Relaxed structures: Fm-3m Cu(111) on Fm-3m ScN(100)

9 cells of Cu(111) on 5 of ScN(100), with [1-21] along [001]; the film is strained by +3.0% and −0.9% in the plane and −0.5% along its normal. The learned potential PET-MAD placed the film on the substrate, for up to three pairs of terminations. DFT then relaxed up to 6 Å on each side of the interface, with the rest of the substrate held and the rest of the film rigid, and the same atoms of each slab alone.

The interface (Cu54N50Sc50), relaxed in r2SCAN+rVV10:
154
Lattice="3.1844 3.1844 0 -9.5532 6.3688 0 0 0 46.08" pbc="T T F"
Sc -1.592 1.591 6.796
Sc 1.592 1.591 6.796
N -3.184 3.183 6.769
N 0 3.183 6.769
Sc -4.777 4.775 6.796
Sc -1.592 4.775 6.796
N -6.369 6.367 6.769
N -3.184 6.367 6.769
Sc -4.777 7.96 6.796
N -6.369 9.552 6.769
N -1.594 1.591 8.954
N 1.591 1.591 8.954
Sc -3.182 3.185 8.969
Sc 0.003 3.185 8.969
N -4.778 4.775 8.954
N -1.594 4.775 8.954
Sc -9.55 6.369 8.969
Sc -6.366 6.369 8.969
Sc -3.182 6.369 8.969
N -4.778 7.96 8.954
N 0 0 11.189
Sc -1.592 1.592 11.189
Sc 1.592 1.592 11.189
N -3.184 3.184 11.189
N 0 3.184 11.189
Sc -4.777 4.777 11.189
Sc -1.592 4.777 11.189
N -6.369 6.369 11.189
N -3.184 6.369 11.189
Sc -4.777 7.961 11.189
Sc 0 0 13.44
N -1.592 1.592 13.44
N 1.592 1.592 13.44
Sc -3.184 3.184 13.44
Sc 0 3.184 13.44
N -4.777 4.777 13.44
N -1.592 4.777 13.44
Sc -6.369 6.369 13.44
Sc -3.184 6.369 13.44
N -4.777 7.961 13.44
N 0 0 15.692
Sc -1.592 1.592 15.692
Sc 1.592 1.592 15.692
N -3.184 3.184 15.692
N 0 3.184 15.692
Sc -4.777 4.777 15.692
Sc -1.592 4.777 15.692
N -6.369 6.369 15.692
N -3.184 6.369 15.692
Sc -4.777 7.961 15.692
Sc 0 0 17.944
N -1.592 1.592 17.944
N 1.592 1.592 17.944
Sc -3.184 3.184 17.944
Sc 0 3.184 17.944
N -4.777 4.777 17.944
N -1.592 4.777 17.944
Sc -6.369 6.369 17.944
Sc -3.184 6.369 17.944
N -4.777 7.961 17.944
N 0 0 20.195
Sc -1.592 1.592 20.195
Sc 1.592 1.592 20.195
N -3.184 3.184 20.195
N 0 3.184 20.195
Sc -4.777 4.777 20.195
Sc -1.592 4.777 20.195
N -6.369 6.369 20.195
N -3.184 6.369 20.195
Sc -4.777 7.961 20.195
Sc 0 0 22.425
N -1.594 1.594 22.431
N 1.593 1.593 22.427
Sc -3.185 3.186 22.43
Sc -0.002 3.187 22.424
N -4.775 4.776 22.438
N -1.593 4.778 22.438
Sc -6.367 6.367 22.424
Sc -3.183 6.368 22.43
N -4.774 7.959 22.431
N 0 0 24.672
Sc -1.591 1.591 24.659
Sc 1.593 1.592 24.65
N -3.188 3.189 24.687
N 0 3.185 24.661
Sc -4.775 4.777 24.672
Sc -1.592 4.778 24.672
N -6.369 6.369 24.662
N -3.179 6.365 24.687
Sc -4.777 7.963 24.66
N 1.595 1.596 26.847
Sc 0.013 3.17 26.828
Sc -6.383 6.382 26.83
N -1.593 1.595 26.856
Sc -3.18 3.18 26.886
Sc 3.182 3.183 26.892
N -4.796 4.804 26.896
N -1.564 4.756 26.896
Sc -3.187 6.373 26.885
N -4.772 7.96 26.857
Cu -1.699 1.73 28.92
Cu -4.633 7.847 28.921
Cu -1.146 4.391 28.996
Cu -5.154 5.215 28.993
Cu 0.789 2.478 29.324
Cu -7.057 7.145 29.335
Cu -3.446 3.561 29.507
Cu -2.8 6.098 29.507
Cu -9.492 6.421 29.541
Cu -0.811 2.765 31.117
Cu -6.768 5.536 31.119
Cu -0.039 5.174 31.233
Cu -4.363 6.309 31.239
Cu 1.722 3.516 31.34
Cu -6.016 8.077 31.34
Cu -4.939 3.894 31.393
Cu -2.455 4.596 31.39
Cu -8.466 7.437 31.407
Cu -0.432 1.356 33.326
Cu -2.202 3.077 33.301
Cu 0.245 3.79 33.306
Cu -8.195 5.931 33.328
Cu -5.761 6.61 33.307
Cu -3.286 7.349 33.301
Cu -3.95 4.903 33.356
Cu -1.461 5.597 33.356
Cu -7.477 8.439 33.365
Cu -1.869 1.662 35.363
Cu 0.608 2.37 35.363
Cu -3.638 3.431 35.363
Cu -1.161 4.139 35.363
Cu -5.407 5.2 35.363
Cu -2.931 5.908 35.363
Cu -7.177 6.97 35.363
Cu -4.7 7.677 35.363
Cu -6.469 9.446 35.363
Cu -0.834 2.698 37.382
Cu 1.643 3.405 37.382
Cu -5.08 3.759 37.382
Cu -2.603 4.467 37.382
Cu -0.126 5.174 37.382
Cu -6.849 5.528 37.382
Cu -4.372 6.236 37.382
Cu -8.618 7.297 37.382
Cu -6.141 8.005 37.382
Cu -0.5 1.263 39.391
Cu -2.269 3.033 39.391
Cu 0.208 3.74 39.391
Cu -4.038 4.802 39.391
Cu -1.561 5.509 39.391
Cu -8.284 5.863 39.391
Cu -5.807 6.571 39.391
Cu -3.33 7.278 39.391
Cu -7.576 8.34 39.391

The strained slab of Fm-3m Cu(111) alone (Cu54), relaxed in r2SCAN+rVV10:
54
Lattice="3.1844 3.1844 0 -9.5532 6.3688 0 0 0 24" pbc="T T F"
Cu -1.766 1.753 6.965
Cu 0.709 2.462 6.962
Cu -3.539 3.524 6.964
Cu -1.06 4.232 6.964
Cu -5.308 5.292 6.963
Cu -2.829 5.999 6.964
Cu -7.073 7.063 6.964
Cu -4.599 7.768 6.963
Cu -6.366 9.539 6.966
Cu -0.733 2.791 8.974
Cu 1.739 3.496 8.976
Cu -4.983 3.849 8.976
Cu -2.505 4.557 8.974
Cu -0.028 5.267 8.975
Cu -6.754 5.617 8.974
Cu -4.274 6.326 8.974
Cu -8.52 7.387 8.974
Cu -6.045 8.095 8.975
Cu -0.414 1.343 10.992
Cu -2.181 3.112 10.992
Cu 0.296 3.821 10.993
Cu -3.949 4.882 10.993
Cu -1.474 5.59 10.992
Cu -8.198 5.944 10.992
Cu -5.72 6.65 10.992
Cu -3.244 7.359 10.992
Cu -7.489 8.42 10.993
Cu -1.857 1.671 13.01
Cu 0.62 2.379 13.01
Cu -3.626 3.44 13.01
Cu -1.149 4.148 13.01
Cu -5.395 5.209 13.01
Cu -2.918 5.917 13.01
Cu -7.164 6.978 13.01
Cu -4.687 7.686 13.01
Cu -6.457 9.455 13.01
Cu -0.822 2.707 15.028
Cu 1.655 3.414 15.028
Cu -5.067 3.768 15.028
Cu -2.591 4.476 15.028
Cu -0.114 5.183 15.028
Cu -6.837 5.537 15.028
Cu -4.36 6.245 15.028
Cu -8.606 7.306 15.028
Cu -6.129 8.014 15.028
Cu -0.488 1.272 17.038
Cu -2.257 3.041 17.038
Cu 0.22 3.749 17.038
Cu -4.026 4.811 17.038
Cu -1.549 5.518 17.038
Cu -8.272 5.872 17.038
Cu -5.795 6.58 17.038
Cu -3.318 7.287 17.038
Cu -7.564 8.349 17.038
